Relaxed surfaces of ZnNi2Si3 (R3m)

Miller indices refer to the conventional cell with roughly a = 3.9 Å, c = 18.9 Å. A slab's termination, or an adsorbate's site, needn't be the most stable one. Unless it was free, the lattice is the bulk crystal's, which may come from another functional.

A (0001) slab (4 Ni, 6 Si and 2 Zn atoms), relaxed in RPBE with the first 6 atoms held:
12
Lattice="3.8661 0 0 -1.933 3.3481 0 0 0 25.4185" pbc="T T F"
Si 1.933 1.116 10.265
Ni 0 2.232 10.967
Zn 0 0 11.953
Si 0 2.232 13.465
Ni 0 0 14.401
Si 1.933 1.116 15.137
Si 0 0 7.22
Ni 1.933 1.116 7.895
Si 0 2.232 8.661
Si 0 0 16.816
Ni 1.933 1.116 17.387
Zn 0 2.232 18.347

A (0001) slab (4 Ni, 6 Si and 2 Zn atoms), relaxed in RPBE with the first 8 atoms held:
12
Lattice="3.8661 0 0 -1.933 3.3481 0 0 0 25.4185" pbc="T T F"
Si 0 0 5.97
Ni 1.933 1.116 6.645
Si 0 2.232 7.411
Si 1.933 1.116 9.015
Ni 0 2.232 9.717
Zn 0 0 10.703
Si 0 2.232 12.215
Ni 0 0 13.151
Si 1.933 1.116 13.749
Si 0 0 15.559
Ni 1.933 1.116 16.017
Zn 0 2.232 16.935

A (0001) slab with CO added as an adsorbate (1 C, 12 Ni, 1 O, 18 Si and 6 Zn atoms), relaxed in RPBE with the first 24 atoms held:
38
Lattice="0 6.6962 0 -5.7991 3.3481 0 0 0 25.4185" pbc="T T F"
Si 0 0 5.97
Si -1.933 3.348 5.97
Si -3.866 6.696 5.97
Ni -1.933 1.116 6.645
Ni -3.866 4.464 6.645
Ni 0 4.464 6.645
Si -3.866 2.232 7.411
Si 0 2.232 7.411
Si -1.933 5.58 7.411
Si -1.933 1.116 9.015
Si -3.866 4.464 9.015
Si 0 4.464 9.015
Ni -3.866 2.232 9.717
Ni 0 2.232 9.717
Ni -1.933 5.58 9.717
Zn 0 0 10.703
Zn -1.933 3.348 10.703
Zn -3.866 6.696 10.703
Si -3.866 2.232 12.215
Si 0 2.232 12.215
Si -1.933 5.58 12.215
Ni 0 0 13.151
Ni -1.933 3.348 13.151
Ni -3.866 6.696 13.151
Si -3.866 4.464 13.718
Si 0 4.464 13.718
Si -1.933 1.116 13.977
Si -1.934 3.306 15.519
Si -3.832 6.716 15.52
Si -0.037 6.716 15.52
Ni -3.867 4.463 15.967
Ni -0.001 4.463 15.967
Ni -1.934 7.811 16.477
Zn -1.934 5.443 16.959
Zn -5.682 5.647 16.96
Zn -3.985 8.995 16.961
C -1.936 1.117 18.274
O -1.937 1.118 19.447

A (0001) slab with CO added as an adsorbate (1 C, 12 Ni, 1 O, 18 Si and 6 Zn atoms), relaxed in RPBE with the first 24 atoms held:
38
Lattice="0 6.6962 0 -5.7991 3.3481 0 0 0 25.4185" pbc="T T F"
Si 0 0 5.97
Si -1.933 3.348 5.97
Si -3.866 6.696 5.97
Ni -1.933 1.116 6.645
Ni -3.866 4.464 6.645
Ni 0 4.464 6.645
Si -3.866 2.232 7.411
Si 0 2.232 7.411
Si -1.933 5.58 7.411
Si -1.933 1.116 9.015
Si -3.866 4.464 9.015
Si 0 4.464 9.015
Ni -3.866 2.232 9.717
Ni 0 2.232 9.717
Ni -1.933 5.58 9.717
Zn 0 0 10.703
Zn -1.933 3.348 10.703
Zn -3.866 6.696 10.703
Si -3.866 2.232 12.215
Si 0 2.232 12.215
Si -1.933 5.58 12.215
Ni 0 0 13.151
Ni -1.933 3.348 13.151
Ni -3.866 6.696 13.151
Si -3.871 4.458 13.651
Si -0.008 4.463 13.652
Si -1.939 7.809 13.655
Si -2.595 2.951 15.521
Si -4.55 6.302 15.541
Si -0.676 6.322 15.52
Ni -4.561 4.068 15.774
Ni -0.69 4.061 15.775
Ni -2.625 7.414 15.787
Zn -2.606 5.187 16.776
Zn -4.544 8.543 16.776
Zn -0.677 1.841 16.919
C -0.621 1.887 18.935
O -0.583 1.925 20.085

A (0001) slab (12 Ni, 18 Si and 6 Zn atoms), relaxed in RPBE with the first 24 atoms held:
36
Lattice="0 6.6962 0 -5.7991 3.3481 0 0 0 25.4185" pbc="T T F"
Si 0 0 5.97
Si -1.933 3.348 5.97
Si -3.866 6.696 5.97
Ni -1.933 1.116 6.645
Ni -3.866 4.464 6.645
Ni 0 4.464 6.645
Si -3.866 2.232 7.411
Si 0 2.232 7.411
Si -1.933 5.58 7.411
Si -1.933 1.116 9.015
Si -3.866 4.464 9.015
Si 0 4.464 9.015
Ni -3.866 2.232 9.717
Ni 0 2.232 9.717
Ni -1.933 5.58 9.717
Zn 0 0 10.703
Zn -1.933 3.348 10.703
Zn -3.866 6.696 10.703
Si -3.866 2.232 12.215
Si 0 2.232 12.215
Si -1.933 5.58 12.215
Ni 0 0 13.151
Ni -1.933 3.348 13.151
Ni -3.866 6.696 13.151
Si -1.933 1.116 13.703
Si -3.866 4.464 13.702
Si 0 4.464 13.702
Si -1.942 3.342 15.579
Si -3.875 6.69 15.579
Si -0.009 6.69 15.579
Ni -3.875 4.458 15.97
Ni -0.009 4.458 15.97
Ni -1.942 7.806 15.972
Zn -0.008 2.226 16.863
Zn -1.942 5.574 16.863
Zn -3.875 8.923 16.863
